Relaxed crystal structures

La2IrCl2 (P-3m1), relaxed in r2SCAN:
{"group": "P-3m1", "cell": {"a": 4.174, "c": 9.828}, "sites": [["Ir", "1a", 0, 0, 0], ["La", "2d", "1/3", "2/3", 0.1678], ["Cl", "2d", "1/3", "2/3", 0.6539]]}

La2IrBr2 (P-3m1), relaxed in r2SCAN:
{"group": "P-3m1", "cell": {"a": 4.206, "c": 10.531}, "sites": [["Ir", "1a", 0, 0, 0], ["La", "2d", "1/3", "2/3", 0.1549], ["Br", "2d", "1/3", "2/3", 0.6591]]}

LaIrBr (P-3m1), relaxed in r2SCAN:
{"group": "P-3m1", "cell": {"a": 4.356, "c": 10.96}, "sites": [["La", "2c", 0, 0, 0.1757], ["Ir", "2d", "1/3", "2/3", 0.0043], ["Br", "2d", "1/3", "2/3", 0.652]]}

La2IrI2 (P-3m1), relaxed in r2SCAN:
{"group": "P-3m1", "cell": {"a": 4.281, "c": 11.363}, "sites": [["Ir", "1a", 0, 0, 0], ["La", "2d", "1/3", "2/3", 0.1402], ["I", "2d", "1/3", "2/3", 0.664]]}

LaIrPO (P4/nmm), relaxed in r2SCAN:
{"group": "P4/nmm", "origin": 2, "cell": {"a": 3.998, "c": 8.681}, "sites": [["La", "2c", 0.25, 0.25, 0.1446], ["Ir", "2b", 0.75, 0.25, 0.5], ["P", "2c", 0.25, 0.25, 0.6464], ["O", "2a", 0.75, 0.25, 0]]}

La2IrI2 (R-3m), relaxed in r2SCAN:
{"group": "R-3m", "cell": {"a": 4.278, "c": 34.061}, "sites": [["La", "6c", 0, 0, 0.3802], ["Ir", "3a", 0, 0, 0], ["I", "6c", 0, 0, 0.2211]]}

La2IrI2 (Amm2), no spin, relaxed in r2SCAN:
{"group": "Amm2", "cell": {"a": 4.185, "b": 23.585, "c": 8.235}, "sites": [["Ir", "2a", 0, 0, 0.895], ["Ir", "2b", 0.5, 0, 0.1667], ["La", "4d", 0, 0.0741, 0.2626], ["La", "4e", 0.5, 0.0752, 0.8246], ["I", "4d", 0, 0.1719, 0.9875], ["I", "4e", 0.5, 0.1514, 0.4924]]}
